Relaxed structures: I41md NbAs(001) on Fm-3m BaS(100)

9 cells of NbAs(001) on 5 of BaS(100), with [100] along [01-3]; the film is strained by −2.5% and −2.5% in the plane and +2.8% along its normal. The learned potential PET-MAD placed the film on the substrate, for up to three pairs of terminations. DFT then relaxed up to 6 Å on each side of the interface, with the rest of the substrate held and the rest of the film rigid, and the same atoms of each slab alone.

The interface (36 As, 30 Ba, 36 Nb and 30 S atoms), relaxed in r2SCAN+rVV10:
132
Lattice="4.517 9.034 0 -9.034 4.517 0 0 0 43.2" pbc="T T F"
Ba -2.255 2.259 7.375
S -9.032 4.519 7.381
S -4.515 4.519 7.381
S 0.002 4.519 7.381
Ba -6.772 6.776 7.375
Ba -2.255 6.776 7.375
Ba 2.262 6.776 7.375
S -4.515 9.036 7.381
S 0.002 9.036 7.381
Ba -2.255 11.293 7.375
S -2.257 2.264 10.506
Ba -9.03 4.521 10.515
Ba -4.513 4.521 10.515
Ba 0.004 4.521 10.515
S -6.774 6.781 10.506
S -2.257 6.781 10.506
S 2.26 6.781 10.506
Ba -4.513 9.038 10.515
Ba 0.004 9.038 10.515
S -2.257 11.298 10.506
S 0 0 13.723
Ba -2.259 2.259 13.723
S -4.517 4.517 13.723
S 0 4.517 13.723
Ba -6.775 6.776 13.723
Ba -2.259 6.776 13.723
Ba 2.259 6.776 13.723
S -4.517 9.034 13.723
S 0 9.034 13.723
Ba -2.258 11.293 13.723
Ba 0 0 16.917
S -2.259 2.259 16.917
Ba -4.517 4.517 16.917
Ba 0 4.517 16.917
S -6.775 6.776 16.917
S -2.259 6.776 16.917
S 2.259 6.776 16.917
Ba -4.517 9.034 16.917
Ba 0 9.034 16.917
S -2.258 11.293 16.917
S -8.995 4.521 20.037
S -4.558 9.03 20.037
Ba -2.248 2.302 20.114
S -4.578 4.495 20.134
S 0.058 4.538 20.135
Ba -2.271 6.731 20.114
Ba -6.777 6.775 20.074
Ba 2.279 6.813 20.117
S -0.001 9.034 20.069
Ba -2.281 11.255 20.117
Ba -0.023 0.141 23.124
Ba -4.5 8.891 23.124
S -2.142 2.36 23.245
S -2.381 6.672 23.245
Ba -0.003 9.032 23.173
Ba -4.639 4.366 23.31
Ba 0.116 4.668 23.311
S 2.502 7.013 23.676
S -2.507 11.052 23.676
S -6.779 6.774 23.751
Nb -1.646 2.411 25.709
Nb -2.879 6.621 25.709
Nb -4.521 11.291 25.726
Nb -7.44 5.364 25.895
Nb -6.118 8.183 25.895
Nb 1.557 8.075 25.953
Nb -1.565 9.99 25.954
Nb -4.537 3.689 26.226
Nb 0.012 5.341 26.227
As -3.797 8.944 26.677
As 3.789 9.122 26.677
As -0.828 7.671 26.84
As 0.82 10.394 26.839
As 0.646 2.995 26.852
As 2.388 5.915 26.904
As -5.171 6.036 26.851
As -2.395 12.15 26.904
As -2.263 4.516 26.953
Nb -0.014 1.476 28.81
Nb -4.512 7.555 28.809
Nb 3.024 7.552 28.785
Nb -3.032 10.513 28.786
Nb -3.054 2.996 28.86
Nb -6.012 4.525 28.852
Nb 1.486 4.507 28.852
Nb -1.471 6.035 28.86
Nb -0.004 9.033 28.872
As -0.771 3.738 29.874
As -3.755 5.293 29.874
As -6.78 6.774 29.854
As 0.778 6.786 29.871
As -2.271 8.287 29.865
As -5.271 9.799 29.857
As 2.263 9.778 29.865
As -0.786 11.28 29.871
As -3.771 12.783 29.857
Nb 0.749 3.01 31.85
Nb -2.263 4.516 31.85
Nb -5.274 6.021 31.85
Nb 2.254 6.021 31.85
Nb -0.757 7.527 31.85
Nb -3.768 9.033 31.85
Nb 3.76 9.033 31.85
Nb 0.749 10.538 31.85
Nb -2.263 12.044 31.85
As -1.511 2.257 32.871
As -4.522 3.762 32.871
As -7.534 5.268 32.871
As -0.005 5.268 32.871
As -3.017 6.774 32.871
As -6.028 8.279 32.871
As 1.5 8.279 32.871
As -1.511 9.785 32.871
As -4.522 11.291 32.871
Nb -0.761 3.767 34.87
Nb -3.772 5.272 34.87
Nb -6.783 6.778 34.87
Nb 0.745 6.778 34.87
Nb -2.267 8.284 34.87
Nb -5.278 9.789 34.87
Nb 2.251 9.789 34.87
Nb -0.761 11.295 34.87
Nb -3.772 12.801 34.87
As -0.01 1.508 35.865
As -3.021 3.014 35.865
As -6.032 4.519 35.865
As 1.496 4.519 35.865
As -1.516 6.025 35.865
As -4.527 7.531 35.865
As 3.001 7.531 35.865
As -0.01 9.037 35.865
As -3.021 10.542 35.865

The strained slab of I41md NbAs(001) alone (36 As and 36 Nb atoms), relaxed in r2SCAN+rVV10:
72
Lattice="4.517 9.034 0 -9.034 4.517 0 0 0 23.04" pbc="T T F"
Nb -1.514 2.254 6.505
Nb -4.526 3.759 6.505
Nb -7.537 5.265 6.505
Nb -0.008 5.265 6.505
Nb -3.02 6.771 6.505
Nb -6.031 8.276 6.505
Nb 1.497 8.276 6.505
Nb -1.514 9.782 6.505
Nb -4.526 11.288 6.505
As 0.744 3.006 7.421
As -2.267 4.512 7.421
As -5.278 6.018 7.421
As 2.25 6.018 7.421
As -0.761 7.524 7.421
As -3.773 9.029 7.421
As 3.756 9.029 7.421
As 0.744 10.535 7.421
As -2.267 12.04 7.421
Nb -0.009 1.501 9.409
Nb -3.02 3.007 9.409
Nb -6.032 4.512 9.409
Nb 1.497 4.512 9.409
Nb -1.515 6.018 9.409
Nb -4.526 7.524 9.409
Nb 3.002 7.524 9.409
Nb -0.009 9.029 9.409
Nb -3.02 10.535 9.409
As -0.762 3.76 10.438
As -3.773 5.265 10.438
As -6.785 6.771 10.438
As 0.744 6.771 10.438
As -2.268 8.277 10.438
As -5.279 9.782 10.438
As 2.249 9.782 10.438
As -0.762 11.288 10.438
As -3.773 12.794 10.438
Nb 0.744 3.007 12.42
Nb -2.268 4.512 12.42
Nb -5.279 6.018 12.42
Nb 2.249 6.018 12.42
Nb -0.762 7.524 12.42
Nb -3.773 9.029 12.42
Nb 3.755 9.029 12.42
Nb 0.744 10.535 12.42
Nb -2.268 12.041 12.42
As -1.516 2.253 13.44
As -4.527 3.759 13.44
As -7.538 5.265 13.44
As -0.01 5.265 13.44
As -3.021 6.77 13.44
As -6.033 8.276 13.44
As 1.496 8.276 13.44
As -1.516 9.782 13.44
As -4.527 11.287 13.44
Nb -0.766 3.764 15.439
Nb -3.777 5.269 15.439
Nb -6.788 6.775 15.439
Nb 0.74 6.775 15.439
Nb -2.271 8.28 15.439
Nb -5.283 9.786 15.439
Nb 2.246 9.786 15.439
Nb -0.766 11.292 15.439
Nb -3.777 12.797 15.439
As -0.015 1.505 16.434
As -3.026 3.01 16.434
As -6.037 4.516 16.434
As 1.491 4.516 16.434
As -1.52 6.022 16.434
As -4.532 7.528 16.434
As 2.997 7.528 16.434
As -0.015 9.033 16.434
As -3.026 10.539 16.434
